Relaxed structures: SnCd4Se5

Biaxial strain was applied to SnCd4Se5 in the (001) plane. Positive strain is tensile. The atoms and the rest of the lattice relaxed, so that the only stress is the imposed one.

SnCd4Se5 (I-4), relaxed in r2SCAN (our DFT code):
{"group": "I-4", "cell": {"a": 9.86, "c": 6.283}, "sites": [["Cd", "8g", 0.0998, 0.306, 0.4989], ["Se", "2d", 0, 0.5, 0.75], ["Se", "8g", 0.1077, 0.7887, 0.2716], ["Sn", "2a", 0, 0, 0]]}

SnCd4Se5 (I-4), relaxed in SG4 (VASP):
{"group": "I-4", "cell": {"a": 9.787, "c": 6.24}, "sites": [["Cd", "8g", 0.1002, 0.3061, 0.499], ["Se", "2d", 0, 0.5, 0.75], ["Se", "8g", 0.1071, 0.7894, 0.271], ["Sn", "2a", 0, 0, 0]]}

SnCd4Se5 (I-4), relaxed in r2SCAN+rVV10+SOC (our DFT code):
{"group": "I-4", "cell": {"a": 9.798, "c": 6.257}, "sites": [["Cd", "8g", 0.1004, 0.3065, 0.499], ["Se", "2d", 0, 0.5, 0.75], ["Se", "8g", 0.1075, 0.7887, 0.2726], ["Sn", "2a", 0, 0, 0]]}

SnCd4Se5 (I-4), relaxed in LDA (SIESTA):
{"group": "I-4", "cell": {"a": 9.734, "c": 6.213}, "sites": [["Cd", "8g", 0.1005, 0.3066, 0.499], ["Se", "2d", 0, 0.5, 0.75], ["Se", "8g", 0.1075, 0.7886, 0.2728], ["Sn", "2a", 0, 0, 0]]}

SnCd4Se5 (I-4), +1% biaxial strain in the (001) plane, relaxed in r2SCAN (our DFT code):
{"group": "I-4", "cell": {"a": 9.96, "c": 6.185}, "sites": [["Cd", "8g", 0.0993, 0.3056, 0.4989], ["Se", "2d", 0, 0.5, 0.75], ["Se", "8g", 0.1079, 0.7887, 0.2714], ["Sn", "2a", 0, 0, 0]]}

SnCd4Se5 (I-4), +1% biaxial strain in the (001) plane, relaxed in PBEsol (our DFT code):
{"group": "I-4", "cell": {"a": 9.874, "c": 6.132}, "sites": [["Cd", "8g", 0.0993, 0.3055, 0.4993], ["Se", "2d", 0, 0.5, 0.75], ["Se", "8g", 0.1077, 0.7888, 0.2709], ["Sn", "2a", 0, 0, 0]]}

SnCd4Se5 (I-4), +1% biaxial strain in the (001) plane, relaxed in SG4 (VASP):
{"group": "I-4", "cell": {"a": 9.884, "c": 6.143}, "sites": [["Cd", "8g", 0.0994, 0.3055, 0.499], ["Se", "2d", 0, 0.5, 0.75], ["Se", "8g", 0.1075, 0.7893, 0.2704], ["Sn", "2a", 0, 0, 0]]}

SnCd4Se5 (I-4), +1% biaxial strain in the (001) plane, relaxed in r2SCAN+rVV10+SOC (our DFT code):
{"group": "I-4", "cell": {"a": 9.896, "c": 6.157}, "sites": [["Cd", "8g", 0.0997, 0.306, 0.4991], ["Se", "2d", 0, 0.5, 0.75], ["Se", "8g", 0.1078, 0.7886, 0.2722], ["Sn", "2a", 0, 0, 0]]}

SnCd4Se5 (I-4), +1% biaxial strain in the (001) plane, relaxed in LDA (SIESTA):
{"group": "I-4", "cell": {"a": 9.83, "c": 6.117}, "sites": [["Cd", "8g", 0.0996, 0.306, 0.4991], ["Se", "2d", 0, 0.5, 0.75], ["Se", "8g", 0.1078, 0.7885, 0.2723], ["Sn", "2a", 0, 0, 0]]}

SnCd4Se5 (I-4), +2% biaxial strain in the (001) plane, relaxed in r2SCAN (our DFT code):
{"group": "I-4", "cell": {"a": 10.058, "c": 6.084}, "sites": [["Cd", "8g", 0.0988, 0.3052, 0.4989], ["Se", "2d", 0, 0.5, 0.75], ["Se", "8g", 0.108, 0.7887, 0.2712], ["Sn", "2a", 0, 0, 0]]}

SnCd4Se5 (I-4), +2% biaxial strain in the (001) plane, relaxed in PBEsol (our DFT code):
{"group": "I-4", "cell": {"a": 9.972, "c": 6.033}, "sites": [["Cd", "8g", 0.0986, 0.305, 0.4992], ["Se", "2d", 0, 0.5, 0.75], ["Se", "8g", 0.108, 0.7888, 0.2705], ["Sn", "2a", 0, 0, 0]]}

SnCd4Se5 (I-4), +2% biaxial strain in the (001) plane, relaxed in SG4 (VASP):
{"group": "I-4", "cell": {"a": 9.982, "c": 6.041}, "sites": [["Cd", "8g", 0.0987, 0.305, 0.499], ["Se", "2d", 0, 0.5, 0.75], ["Se", "8g", 0.1078, 0.7893, 0.27], ["Sn", "2a", 0, 0, 0]]}

SnCd4Se5 (I-4), +2% biaxial strain in the (001) plane, relaxed in r2SCAN+rVV10+SOC (our DFT code):
{"group": "I-4", "cell": {"a": 9.994, "c": 6.052}, "sites": [["Cd", "8g", 0.0991, 0.3054, 0.4992], ["Se", "2d", 0, 0.5, 0.75], ["Se", "8g", 0.108, 0.7886, 0.2718], ["Sn", "2a", 0, 0, 0]]}

SnCd4Se5 (I-4), +2% biaxial strain in the (001) plane, relaxed in LDA (SIESTA):
{"group": "I-4", "cell": {"a": 9.927, "c": 6.016}, "sites": [["Cd", "8g", 0.0988, 0.3054, 0.4992], ["Se", "2d", 0, 0.5, 0.75], ["Se", "8g", 0.1081, 0.7885, 0.2717], ["Sn", "2a", 0, 0, 0]]}

SnCd4Se5 (I-4), +3% biaxial strain in the (001) plane, relaxed in r2SCAN (our DFT code):
{"group": "I-4", "cell": {"a": 10.157, "c": 5.979}, "sites": [["Cd", "8g", 0.0984, 0.3048, 0.4989], ["Se", "2d", 0, 0.5, 0.75], ["Se", "8g", 0.1081, 0.7888, 0.2709], ["Sn", "2a", 0, 0, 0]]}

SnCd4Se5 (I-4), +3% biaxial strain in the (001) plane, relaxed in PBEsol (our DFT code):
{"group": "I-4", "cell": {"a": 10.069, "c": 5.929}, "sites": [["Cd", "8g", 0.098, 0.3046, 0.4991], ["Se", "2d", 0, 0.5, 0.75], ["Se", "8g", 0.1082, 0.7889, 0.2702], ["Sn", "2a", 0, 0, 0]]}

SnCd4Se5 (I-4), +3% biaxial strain in the (001) plane, relaxed in SG4 (VASP):
{"group": "I-4", "cell": {"a": 10.08, "c": 5.936}, "sites": [["Cd", "8g", 0.0981, 0.3046, 0.4989], ["Se", "2d", 0, 0.5, 0.75], ["Se", "8g", 0.108, 0.7894, 0.2696], ["Sn", "2a", 0, 0, 0]]}

SnCd4Se5 (I-4), +3% biaxial strain in the (001) plane, relaxed in r2SCAN+rVV10+SOC (our DFT code):
{"group": "I-4", "cell": {"a": 10.092, "c": 5.944}, "sites": [["Cd", "8g", 0.0985, 0.305, 0.4992], ["Se", "2d", 0, 0.5, 0.75], ["Se", "8g", 0.1081, 0.7886, 0.2714], ["Sn", "2a", 0, 0, 0]]}

SnCd4Se5 (I-4), +3% biaxial strain in the (001) plane, relaxed in LDA (SIESTA):
{"group": "I-4", "cell": {"a": 10.024, "c": 5.912}, "sites": [["Cd", "8g", 0.0981, 0.3048, 0.4992], ["Se", "2d", 0, 0.5, 0.75], ["Se", "8g", 0.1084, 0.7885, 0.2712], ["Sn", "2a", 0, 0, 0]]}

SnCd4Se5 (I-4), +3% biaxial strain in the (001) plane, other dimensions held, relaxed in r2SCAN (our DFT code):
{"group": "I-4", "cell": {"a": 10.157, "c": 6.281}, "sites": [["Cd", "8g", 0.0986, 0.3051, 0.4985], ["Se", "2d", 0, 0.5, 0.75], ["Se", "8g", 0.108, 0.7888, 0.2702], ["Sn", "2a", 0, 0, 0]]}

SnCd4Se5 (I-4), +3% biaxial strain in the (001) plane, other dimensions held, relaxed in PBEsol (our DFT code):
{"group": "I-4", "cell": {"a": 10.069, "c": 6.229}, "sites": [["Cd", "8g", 0.0986, 0.305, 0.4988], ["Se", "2d", 0, 0.5, 0.75], ["Se", "8g", 0.1079, 0.789, 0.2697], ["Sn", "2a", 0, 0, 0]]}

SnCd4Se5 (I-4), +3% biaxial strain in the (001) plane, other dimensions held, relaxed in SG4 (VASP):
{"group": "I-4", "cell": {"a": 10.08, "c": 6.24}, "sites": [["Cd", "8g", 0.0986, 0.305, 0.4986], ["Se", "2d", 0, 0.5, 0.75], ["Se", "8g", 0.1076, 0.7894, 0.2691], ["Sn", "2a", 0, 0, 0]]}

SnCd4Se5 (I-4), +3% biaxial strain in the (001) plane, other dimensions held, relaxed in r2SCAN+rVV10+SOC (our DFT code):
{"group": "I-4", "cell": {"a": 10.092, "c": 6.257}, "sites": [["Cd", "8g", 0.0988, 0.3053, 0.4987], ["Se", "2d", 0, 0.5, 0.75], ["Se", "8g", 0.1081, 0.7886, 0.2708], ["Sn", "2a", 0, 0, 0]]}

SnCd4Se5 (I-4), +3% biaxial strain in the (001) plane, other dimensions held, relaxed in LDA (SIESTA):
{"group": "I-4", "cell": {"a": 10.024, "c": 6.214}, "sites": [["Cd", "8g", 0.0987, 0.3054, 0.4987], ["Se", "2d", 0, 0.5, 0.75], ["Se", "8g", 0.1081, 0.7886, 0.2708], ["Sn", "2a", 0, 0, 0]]}
